Relaxed structures from a DFT study of Cp adsorbed on Si-terminated C54-TiSi2(111) precovered with 8.8 Si per nm²

They can include metastable forms and reference structures, such as a clean host or a free molecule. Learned potentials proposed many of the starting structures, and made any amorphous part.

A slab (C5H5Si60Ti24), relaxed in rev-vdW-DF2 with the first 30 atoms held:
94
Lattice="11.8869 0 0 -3.2621 11.4608 0 0 0 25" pbc="T T F"
Si 0.07 2.651 6
Si 6.014 2.651 6
Si 2.945 6.471 6
Si 8.889 6.471 6
Si -0.123 10.292 6
Si 5.82 10.292 6
Si 3.042 1.896 6.934
Si 8.986 1.896 6.934
Si -0.026 5.716 6.934
Si 5.917 5.716 6.934
Si 2.849 9.536 6.934
Si 8.792 9.536 6.934
Ti 5.072 0.384 7.256
Ti 11.016 0.384 7.256
Ti 2.004 4.204 7.256
Ti 7.947 4.204 7.256
Ti -1.065 8.024 7.256
Ti 4.879 8.024 7.256
Ti -0.968 3.448 8.19
Ti 4.975 3.448 8.19
Ti 1.907 7.269 8.19
Ti 7.85 7.269 8.19
Ti -1.162 11.089 8.19
Ti 4.782 11.089 8.19
Si 1.062 1.936 8.512
Si 7.005 1.936 8.512
Si 3.937 5.757 8.512
Si 9.88 5.757 8.512
Si 0.868 9.577 8.512
Si 6.812 9.577 8.512
Si 4.018 1.184 9.42
Si 9.95 1.193 9.411
Si 0.948 5.019 9.425
Si 6.897 5.005 9.42
Si -2.117 8.832 9.431
Si 3.786 8.824 9.457
Si 2.909 3.438 9.68
Si 8.856 3.449 9.696
Si -0.147 7.289 9.734
Si 5.779 7.258 9.694
Si 2.726 11.09 9.709
Si 8.646 11.078 9.666
Si -0.05 2.648 10.657
Si 5.917 2.66 10.675
Si 2.826 6.473 10.691
Si 8.799 6.476 10.693
Si -0.215 10.299 10.68
Si 5.711 10.291 10.711
Ti 2.025 1.158 10.978
Ti 7.975 1.163 10.996
Ti -1.041 4.973 10.983
Ti 4.902 4.976 10.965
Ti 7.758 8.78 10.954
Ti 1.828 8.811 11.178
Ti 4.93 0.391 11.928
Ti 10.868 0.416 11.882
Ti 1.849 4.167 11.895
Ti 7.813 4.203 11.928
Ti 4.771 8.023 11.937
Ti -1.18 8.058 12
Si 3.931 2.747 12.131
Si -2.257 10.402 12.081
Si 9.863 2.749 12.157
Si 0.875 6.539 12.242
Si 6.803 6.544 12.157
Si 3.717 10.397 12.163
Si 0.93 1.869 13.156
Si 6.89 1.889 13.191
Si 3.821 5.603 13.186
Si 9.799 5.683 13.203
Si 7.028 9.716 13.238
Si 2.87 0.463 13.543
Si -0.214 4.176 13.521
Si 5.76 4.243 13.542
Si 2.772 7.788 13.521
Si 8.584 7.965 13.515
Si 0.733 9.665 13.459
Si 8.842 0.489 13.559
Si 4.874 9.65 14.112
Si -1.582 9.687 14.229
Si 10.762 1.943 14.346
Si 4.773 2.011 14.307
Si 1.737 5.494 14.329
Si 7.702 5.765 14.363
C 2.662 8.475 15.307
C 1.423 9.397 15.329
C 3.87 9.362 15.725
H 0.571 8.924 15.844
H 2.546 7.637 16.012
C 1.899 10.619 16.037
C 3.227 10.605 16.257
H 1.227 11.42 16.348
H 4.537 8.861 16.446
H 3.792 11.401 16.745

A slab (C5H5Si60Ti24), relaxed in rev-vdW-DF2 with the first 30 atoms held:
94
Lattice="11.8869 0 0 -3.2621 11.4608 0 0 0 25" pbc="T T F"
Si 0.07 2.651 6
Si 6.014 2.651 6
Si 2.945 6.471 6
Si 8.889 6.471 6
Si -0.123 10.292 6
Si 5.82 10.292 6
Si 3.042 1.896 6.934
Si 8.986 1.896 6.934
Si -0.026 5.716 6.934
Si 5.917 5.716 6.934
Si 2.849 9.536 6.934
Si 8.792 9.536 6.934
Ti 5.072 0.384 7.256
Ti 11.016 0.384 7.256
Ti 2.004 4.204 7.256
Ti 7.947 4.204 7.256
Ti -1.065 8.024 7.256
Ti 4.879 8.024 7.256
Ti -0.968 3.448 8.19
Ti 4.975 3.448 8.19
Ti 1.907 7.269 8.19
Ti 7.85 7.269 8.19
Ti -1.162 11.089 8.19
Ti 4.782 11.089 8.19
Si 1.062 1.936 8.512
Si 7.005 1.936 8.512
Si 3.937 5.757 8.512
Si 9.88 5.757 8.512
Si 0.868 9.577 8.512
Si 6.812 9.577 8.512
Si 4.014 1.191 9.425
Si 9.956 1.184 9.425
Si 0.953 5.002 9.424
Si 6.889 5 9.437
Si -2.115 8.832 9.442
Si 3.817 8.826 9.417
Si 2.917 3.445 9.708
Si 8.864 3.44 9.697
Si -0.154 7.253 9.698
Si 5.78 7.261 9.693
Si 2.708 11.081 9.697
Si 8.666 11.095 9.7
Si 5.678 10.311 10.638
Si -0.032 2.652 10.683
Si 5.888 2.653 10.67
Si 2.836 6.458 10.678
Si 8.769 6.464 10.697
Si -0.22 10.294 10.708
Ti 2.04 1.162 11.02
Ti 7.959 1.175 10.985
Ti -1.042 4.973 10.981
Ti 4.91 4.98 11.024
Ti 1.839 8.781 10.987
Ti 7.762 8.809 11.015
Ti 4.929 0.402 11.931
Ti 10.872 0.404 11.933
Ti 1.869 4.2 11.94
Ti 7.802 4.174 11.923
Ti 4.696 8.018 11.914
Ti -1.155 8.053 11.925
Si 3.923 2.747 12.188
Si 9.874 2.755 12.17
Si 0.867 6.553 12.19
Si 6.776 6.593 12.212
Si -2.239 10.396 12.156
Si 3.712 10.394 12.193
Si 6.515 9.658 12.983
Si 0.965 1.903 13.21
Si 6.886 1.905 13.179
Si 3.834 5.691 13.209
Si 9.88 5.791 13.172
Si 1.003 9.653 13.247
Si 8.589 8.034 13.306
Si -0.197 4.24 13.549
Si 2.893 0.454 13.636
Si 8.801 0.474 13.584
Si 5.766 4.247 13.631
Si 2.686 8.01 13.561
Si 7.731 5.684 14.237
Si -1.146 9.586 14.166
Si 10.748 1.981 14.35
Si 4.82 1.963 14.362
Si 1.747 5.77 14.382
Si 4.587 9.62 14.38
C 8.428 8.29 15.216
H 7.595 8.953 15.488
C -2.078 8.822 15.715
C 8.243 6.844 15.783
C 9.611 6.53 16.311
C -1.435 7.579 16.262
H -2.168 9.61 16.485
H 7.454 6.765 16.551
H -0.399 7.554 16.607
H 9.877 5.548 16.708
